Relaxed surfaces of K2MgWP2O10 (P1)

Miller indices refer to the conventional cell with roughly a = 9.1 Å, b = 9.2 Å, c = 10.7 Å, alpha = 90.3°, beta = 90.5°, gamma = 90.1°. A slab's termination, or an adsorbate's site, needn't be the most stable one. Unless it was free, the lattice is the bulk crystal's, which may come from another functional.

A (001) slab (8 K, 4 Mg, 40 O, 8 P and 4 W atoms), relaxed in r2SCAN with the first 25 atoms held:
64
Lattice="9.1517 0 0 -0.0304 9.1829 0 0 0 26.4892" pbc="T T F"
K 2.407 2.572 10.177
O 4.697 4.204 10.422
O 0 9.035 10.459
P 6.197 4.223 10.612
Mg 3.221 5.775 10.613
P 1.502 8.564 10.612
O 1.529 7.058 10.721
W 8.19 1.55 10.756
O 6.698 2.776 11.044
K 4.762 0.168 11.386
O 2.186 0.112 11.768
O 6.61 5.105 11.824
O 0.229 2.077 11.933
O 2.415 4.645 12.052
O 4.397 6.697 12.087
O 7.18 0.565 12.33
K 0.022 5.663 12.63
O 7.007 7.381 12.986
O 3.046 2.446 13.141
P 2.991 3.95 13.271
W 5.531 6.118 13.299
Mg 1.429 1.045 13.353
P 7.592 8.778 13.458
O 4.459 4.486 13.561
O 9.095 8.667 13.567
O 2.376 4.811 6.536
O 4.051 7.822 6.497
O 6.754 9.025 7.206
K 4.671 4.353 7.461
O 0.14 5.036 7.733
P 1.66 5.316 7.735
O 6.409 2.303 7.843
O 1.85 6.955 7.827
Mg 7.997 3.613 8.138
W 3.454 8.028 8.075
P 6.201 0.809 8.163
O 4.629 0.508 8.423
K 8.127 7.295 8.522
O 2.293 4.847 9.06
O 4.301 6.9 9.111
O 2.208 9.095 9.309
O 8.878 2.395 9.372
O 6.957 4.693 9.382
O 6.806 0.549 9.619
O 6.941 5.13 14.449
O 2.18 4.42 14.548
O 2.65 0.224 14.696
O 4.87 6.951 14.715
O 6.955 0.02 14.768
O 0.274 2.107 14.941
K 5.709 2.55 15.017
K 1.687 7.091 15.289
O 9.089 4.954 15.689
W 1.106 3.303 15.883
P 7.496 5.268 15.922
Mg 5.8 8.126 15.919
P 3.017 0.657 16.113
O 2.76 2.285 16.104
O 4.518 0.404 16.379
O 7.329 6.742 16.35
O 6.905 4.215 16.786
O 2.102 0.021 17.126
K 8.758 0.506 17.251
O 0.585 3.042 17.499

A (001) slab (8 K, 4 Mg, 40 O, 8 P and 4 W atoms), relaxed in r2SCAN with the first 19 atoms held:
64
Lattice="9.1517 0 0 -0.0304 9.1829 0 0 0 26.4892" pbc="T T F"
O 2.376 4.811 6.532
O 4.051 7.822 6.493
O 6.754 9.025 7.203
K 4.671 4.353 7.457
O 0.14 5.036 7.729
P 1.66 5.316 7.732
O 6.409 2.303 7.839
O 1.85 6.955 7.824
Mg 7.997 3.613 8.134
W 3.454 8.028 8.072
P 6.201 0.809 8.16
O 4.629 0.508 8.42
K 8.127 7.295 8.518
O 2.293 4.847 9.056
O 4.301 6.9 9.108
O 2.208 9.095 9.306
O 8.878 2.395 9.368
O 6.957 4.693 9.378
O 6.806 0.549 9.616
K 2.462 2.562 10.212
O 4.705 4.193 10.439
O 0.009 9.018 10.484
P 6.204 4.241 10.615
Mg 3.225 5.756 10.583
P 1.523 8.596 10.623
W 8.188 1.535 10.759
O 1.619 7.101 10.763
O 6.752 2.817 11.033
K 4.805 0.139 11.408
O 2.209 0.192 11.74
O 6.628 5.141 11.799
O 0.202 2.054 11.978
O 4.469 6.68 12.053
O 2.404 4.814 12.189
O 7.197 0.587 12.374
K 9.113 5.725 12.437
O 6.972 7.442 13.101
O 2.885 2.549 13.179
P 3.028 4.036 13.318
W 5.572 6.079 13.289
Mg 1.459 1.022 13.371
O 4.543 4.408 13.488
P 7.612 8.832 13.514
O 9.114 8.678 13.602
O 6.988 5.063 14.383
O 2.728 0.194 14.664
O 2.385 4.524 14.693
O 4.875 6.843 14.729
O 6.993 0.079 14.832
O 0.381 2.1 15.028
K 5.69 2.529 15.106
K 1.555 7.137 15.352
O 0.004 4.922 15.579
P 7.578 5.208 15.845
W 1.269 3.342 15.862
Mg 5.846 8.055 15.894
P 3.066 0.62 16.093
O 2.891 2.252 16.081
O 7.387 6.678 16.272
O 4.547 0.305 16.4
O 7.022 4.147 16.727
O 2.09 0.041 17.085
K 8.793 0.777 17.383
O 0.832 3.234 17.519

A (001) slab with H2O added as an adsorbate (2 H, 8 K, 4 Mg, 41 O, 8 P and 4 W atoms), relaxed in r2SCAN with the first 19 atoms held:
67
Lattice="9.1517 0 0 -0.0304 9.1829 0 0 0 26.4892" pbc="T T F"
O 2.376 4.811 6.532
O 4.051 7.822 6.493
O 6.754 9.025 7.203
K 4.671 4.353 7.457
O 0.14 5.036 7.729
P 1.66 5.316 7.732
O 6.409 2.303 7.839
O 1.85 6.955 7.824
Mg 7.997 3.613 8.134
W 3.454 8.028 8.072
P 6.201 0.809 8.16
O 4.629 0.508 8.42
K 8.127 7.295 8.518
O 2.293 4.847 9.056
O 4.301 6.9 9.108
O 2.208 9.095 9.306
O 8.878 2.395 9.368
O 6.957 4.693 9.378
O 6.806 0.549 9.616
K 2.471 2.562 10.212
O 4.703 4.196 10.437
O 0.009 9.02 10.486
P 6.202 4.247 10.616
Mg 3.227 5.756 10.59
P 1.524 8.597 10.623
W 8.186 1.537 10.76
O 1.619 7.102 10.763
O 6.754 2.824 11.04
K 4.81 0.112 11.398
O 2.214 0.193 11.737
O 6.619 5.158 11.789
O 0.204 2.055 11.976
O 4.454 6.687 12.089
O 2.408 4.806 12.191
O 7.196 0.587 12.381
K 9.11 5.699 12.4
O 6.992 7.428 13.079
O 2.901 2.544 13.183
P 3.036 4.033 13.323
W 5.58 6.084 13.305
Mg 1.459 1.017 13.365
O 4.546 4.415 13.498
P 7.622 8.816 13.507
O -0.027 8.667 13.58
O 6.995 5.017 14.349
O 2.711 0.177 14.669
O 2.396 4.514 14.698
O 7.017 0.044 14.836
O 4.953 6.857 14.767
O 0.393 2.065 15.01
K 5.683 2.464 15.004
K 1.495 7.135 15.351
O 0.015 4.862 15.519
W 1.268 3.319 15.843
P 7.596 5.129 15.806
Mg 5.965 8.019 15.999
P 3.031 0.618 16.095
O 2.89 2.245 16.074
O 7.449 6.58 16.272
O 4.507 0.311 16.427
O 7.044 4.048 16.67
O 2.054 0.048 17.093
K 8.698 0.794 17.313
O 0.826 3.224 17.5
O 6.233 8.581 18.01
H 5.383 9.074 18.012
H 6.187 7.874 18.66

A (001) slab with H2O added as an adsorbate (2 H, 8 K, 4 Mg, 41 O, 8 P and 4 W atoms), relaxed in r2SCAN with the first 19 atoms held:
67
Lattice="9.1517 0 0 -0.0304 9.1829 0 0 0 26.4892" pbc="T T F"
O 2.376 4.811 6.532
O 4.051 7.822 6.493
O 6.754 9.025 7.203
K 4.671 4.353 7.457
O 0.14 5.036 7.729
P 1.66 5.316 7.732
O 6.409 2.303 7.839
O 1.85 6.955 7.824
Mg 7.997 3.613 8.134
W 3.454 8.028 8.072
P 6.201 0.809 8.16
O 4.629 0.508 8.42
K 8.127 7.295 8.518
O 2.293 4.847 9.056
O 4.301 6.9 9.108
O 2.208 9.095 9.306
O 8.878 2.395 9.368
O 6.957 4.693 9.378
O 6.806 0.549 9.616
K 2.468 2.558 10.208
O 4.703 4.19 10.43
O 0.009 9.026 10.489
P 6.2 4.25 10.613
Mg 3.217 5.751 10.589
P 1.525 8.601 10.629
W 8.185 1.541 10.761
O 1.622 7.106 10.764
O 6.756 2.828 11.045
K 4.815 0.051 11.339
O 2.215 0.201 11.742
O 6.619 5.174 11.772
O 0.192 2.049 11.989
O 2.396 4.734 12.138
O 4.406 6.687 12.107
O 7.166 0.601 12.406
K 0.002 5.751 12.471
O 7.003 7.402 13.004
O 2.896 2.519 13.227
P 3.035 4.017 13.297
W 5.571 6.086 13.288
Mg 1.431 0.987 13.386
O 4.542 4.405 13.457
O 9.121 8.642 13.529
P 7.615 8.782 13.482
O 6.945 4.949 14.308
K 5.768 2.351 14.671
O 2.415 4.544 14.664
O 2.57 0.156 14.797
O 5.061 6.878 14.777
O 7.01 9.119 14.84
O 0.399 2.054 15.104
O 0.018 4.829 15.327
P 7.621 4.969 15.718
W 1.306 3.373 15.798
K 0.959 7.388 15.839
O 2.919 2.302 16.067
Mg 6.2 7.851 16.118
P 2.941 0.703 16.159
O 4.491 0.401 16.322
O 7.483 6.36 16.33
O 7.168 3.792 16.52
H 4.969 0.235 17.223
O 2.106 0.205 17.289
O 0.929 3.497 17.468
K 8.147 1.555 17.597
O 6.211 8.82 17.818
H 6.118 8.362 18.656

A (001) slab with H2O added as an adsorbate (2 H, 8 K, 4 Mg, 41 O, 8 P and 4 W atoms), relaxed in r2SCAN with the first 20 atoms held:
67
Lattice="9.1517 0 0 -0.0304 9.1829 0 0 0 26.4892" pbc="T T F"
O 0.585 3.042 6.493
K 8.758 0.506 6.742
O 2.102 0.021 6.867
O 6.905 4.215 7.207
O 4.518 0.404 7.614
O 7.329 6.742 7.642
P 3.017 0.657 7.88
O 2.76 2.285 7.889
W 1.106 3.303 8.11
P 7.496 5.268 8.071
Mg 5.8 8.126 8.074
O 9.089 4.954 8.304
K 1.687 7.091 8.704
K 5.709 2.55 8.976
O 0.274 2.107 9.052
O 6.955 0.02 9.225
O 2.65 0.224 9.297
O 4.87 6.951 9.278
O 2.18 4.42 9.445
O 6.941 5.13 9.544
O 9.109 8.639 10.412
O 4.455 4.469 10.45
P 7.606 8.779 10.517
Mg 1.448 1.01 10.679
P 2.972 3.996 10.739
W 5.527 6.096 10.698
O 2.953 2.502 10.912
O 6.976 7.402 10.96
O 7.187 0.563 11.627
K 9.102 5.693 11.648
O 2.392 4.766 11.899
O 4.443 6.708 11.948
O 0.183 2.029 12.01
O 6.575 5.125 12.178
O 2.178 0.197 12.355
K 4.746 0.289 12.44
O 6.727 2.818 12.936
W 8.142 1.52 13.215
O 1.646 7.108 13.337
P 6.158 4.229 13.377
Mg 3.261 5.762 13.444
O 4.657 4.167 13.519
P 1.466 8.597 13.456
O 9.096 8.971 13.51
K 2.419 2.554 13.816
O 6.727 0.53 14.3
O 8.833 2.351 14.603
O 6.865 4.687 14.633
O 2.055 9.125 14.826
O 2.373 4.833 14.962
O 4.322 6.899 15.039
K 7.735 7.249 15.277
O 4.533 0.527 15.433
P 6.088 0.828 15.739
Mg 7.958 3.58 15.9
O 0.036 5.201 15.875
W 3.376 8.081 15.933
O 6.268 2.317 16.042
P 1.528 5.319 16.148
O 1.88 6.891 16.256
K 4.496 4.251 16.574
O 6.621 9.06 16.726
O 1.931 4.599 17.415
O 3.876 8.139 17.557
O 8.813 3.227 17.697
H 0.552 3.687 17.769
H 8.824 2.41 18.2

A (001) slab with NH3 added as an adsorbate (3 H, 8 K, 4 Mg, 1 N, 40 O, 8 P and 4 W atoms), relaxed in r2SCAN with the first 20 atoms held:
68
Lattice="9.1517 0 0 -0.0304 9.1829 0 0 0 26.4892" pbc="T T F"
O 0.585 3.042 6.493
K 8.758 0.506 6.742
O 2.102 0.021 6.867
O 6.905 4.215 7.207
O 4.518 0.404 7.614
O 7.329 6.742 7.642
P 3.017 0.657 7.88
O 2.76 2.285 7.889
W 1.106 3.303 8.11
P 7.496 5.268 8.071
Mg 5.8 8.126 8.074
O 9.089 4.954 8.304
K 1.687 7.091 8.704
K 5.709 2.55 8.976
O 0.274 2.107 9.052
O 6.955 0.02 9.225
O 2.65 0.224 9.297
O 4.87 6.951 9.278
O 2.18 4.42 9.445
O 6.941 5.13 9.544
O 4.459 4.464 10.447
O 9.108 8.636 10.412
P 7.606 8.783 10.518
Mg 1.449 1.016 10.675
P 2.977 3.99 10.735
W 5.526 6.095 10.698
O 2.96 2.496 10.898
O 6.965 7.412 10.968
O 7.192 0.579 11.619
K 9.109 5.696 11.635
O 2.403 4.749 11.906
O 0.19 2.036 12.017
O 4.438 6.689 11.951
O 6.585 5.122 12.171
O 2.189 0.204 12.34
K 4.76 0.223 12.439
O 6.743 2.826 12.963
W 8.149 1.52 13.217
O 1.652 7.112 13.313
P 6.194 4.25 13.393
P 1.473 8.601 13.436
Mg 3.235 5.744 13.465
O 9.102 8.965 13.491
O 4.695 4.204 13.579
K 2.458 2.543 13.821
O 6.737 0.501 14.284
O 8.847 2.32 14.622
O 6.951 4.713 14.624
O 2.056 9.132 14.808
O 2.257 4.817 14.945
O 4.27 6.841 15.06
O 4.545 0.455 15.421
K 7.955 7.275 15.421
P 6.083 0.824 15.707
Mg 7.962 3.544 15.923
W 3.34 8.052 15.931
O 6.198 2.326 15.952
O 0.058 5.093 16.165
P 1.57 5.293 16.241
O 1.8 6.916 16.214
K 4.58 4.355 16.488
O 6.671 9.125 16.735
O 2.215 4.716 17.461
O 3.832 8.104 17.558
H 8.358 1.677 17.769
N 8.528 2.681 17.795
H 0.368 2.856 17.947
H 8.061 3.02 18.63

A (001) slab with NH3 added as an adsorbate (3 H, 8 K, 4 Mg, 1 N, 40 O, 8 P and 4 W atoms), relaxed in r2SCAN with the first 20 atoms held:
68
Lattice="9.1517 0 0 -0.0304 9.1829 0 0 0 26.4892" pbc="T T F"
O 0.585 3.042 6.493
K 8.758 0.506 6.742
O 2.102 0.021 6.867
O 6.905 4.215 7.207
O 4.518 0.404 7.614
O 7.329 6.742 7.642
P 3.017 0.657 7.88
O 2.76 2.285 7.889
W 1.106 3.303 8.11
P 7.496 5.268 8.071
Mg 5.8 8.126 8.074
O 9.089 4.954 8.304
K 1.687 7.091 8.704
K 5.709 2.55 8.976
O 0.274 2.107 9.052
O 6.955 0.02 9.225
O 2.65 0.224 9.297
O 4.87 6.951 9.278
O 2.18 4.42 9.445
O 6.941 5.13 9.544
O 9.108 8.638 10.413
O 4.456 4.467 10.45
P 7.605 8.782 10.518
Mg 1.444 1.015 10.677
P 2.974 3.994 10.737
W 5.525 6.097 10.7
O 2.956 2.499 10.906
O 6.97 7.408 10.965
O 7.187 0.577 11.618
K 9.101 5.687 11.626
O 2.393 4.759 11.899
O 4.435 6.7 11.947
O 0.181 2.036 12.02
O 6.577 5.128 12.179
O 2.175 0.2 12.349
K 4.743 0.262 12.423
O 6.73 2.826 12.951
W 8.136 1.52 13.218
O 1.638 7.109 13.32
P 6.168 4.242 13.388
P 1.456 8.597 13.443
O 4.668 4.186 13.546
Mg 3.236 5.752 13.454
O 9.085 8.965 13.493
K 2.432 2.544 13.818
O 6.72 0.51 14.28
O 8.829 2.323 14.624
O 6.894 4.699 14.637
O 2.032 9.124 14.819
O 2.294 4.823 14.943
O 4.278 6.859 15.056
K 7.846 7.257 15.34
O 4.52 0.486 15.403
P 6.064 0.815 15.71
Mg 7.942 3.555 15.915
W 3.338 8.063 15.926
O 6.215 2.309 15.99
O 0.033 5.135 16.036
P 1.542 5.295 16.201
O 1.825 6.899 16.233
K 4.524 4.3 16.497
O 6.618 9.073 16.714
O 2.092 4.648 17.437
O 3.831 8.141 17.552
N 8.659 2.905 17.83
H 8.7 1.892 17.889
H 0.453 3.291 17.915
H 8.156 3.206 18.656

A (001) slab (8 K, 4 Mg, 40 O, 8 P and 4 W atoms), relaxed in r2SCAN with the first 20 atoms held:
64
Lattice="9.1517 0 0 -0.0304 9.1829 0 0 0 26.4892" pbc="T T F"
O 0.585 3.042 6.493
K 8.758 0.506 6.742
O 2.102 0.021 6.867
O 6.905 4.215 7.207
O 4.518 0.404 7.614
O 7.329 6.742 7.642
P 3.017 0.657 7.88
O 2.76 2.285 7.889
W 1.106 3.303 8.11
P 7.496 5.268 8.071
Mg 5.8 8.126 8.074
O 9.089 4.954 8.304
K 1.687 7.091 8.704
K 5.709 2.55 8.976
O 0.274 2.107 9.052
O 6.955 0.02 9.225
O 2.65 0.224 9.297
O 4.87 6.951 9.278
O 2.18 4.42 9.445
O 6.941 5.13 9.544
O 4.457 4.46 10.443
O 9.104 8.633 10.416
P 7.602 8.78 10.52
Mg 1.456 1.014 10.674
P 2.975 3.988 10.736
W 5.524 6.089 10.694
O 2.959 2.494 10.898
O 6.962 7.41 10.968
O 7.189 0.572 11.629
K 9.115 5.714 11.63
O 2.405 4.745 11.909
O 0.192 2.021 12.011
O 4.44 6.674 11.955
O 6.592 5.111 12.154
O 2.198 0.191 12.332
K 4.78 0.16 12.512
O 6.766 2.83 12.984
W 8.162 1.5 13.218
O 1.657 7.103 13.314
P 6.21 4.257 13.387
P 1.484 8.592 13.431
Mg 3.234 5.73 13.483
O 9.11 8.954 13.488
O 4.717 4.205 13.595
K 2.495 2.528 13.847
O 6.757 0.518 14.313
O 8.891 2.3 14.617
O 6.982 4.745 14.604
O 2.065 9.131 14.799
O 2.266 4.8 14.965
O 4.265 6.865 15.054
O 4.56 0.511 15.466
K 8.123 7.292 15.586
P 6.119 0.799 15.757
Mg 7.991 3.564 15.801
W 3.337 8.06 15.942
O 6.352 2.293 16.065
O 1.782 6.91 16.198
O 0.117 4.971 16.289
P 1.632 5.274 16.29
K 4.676 4.355 16.595
O 6.648 9.021 16.736
O 2.362 4.786 17.487
O 3.83 8.079 17.566
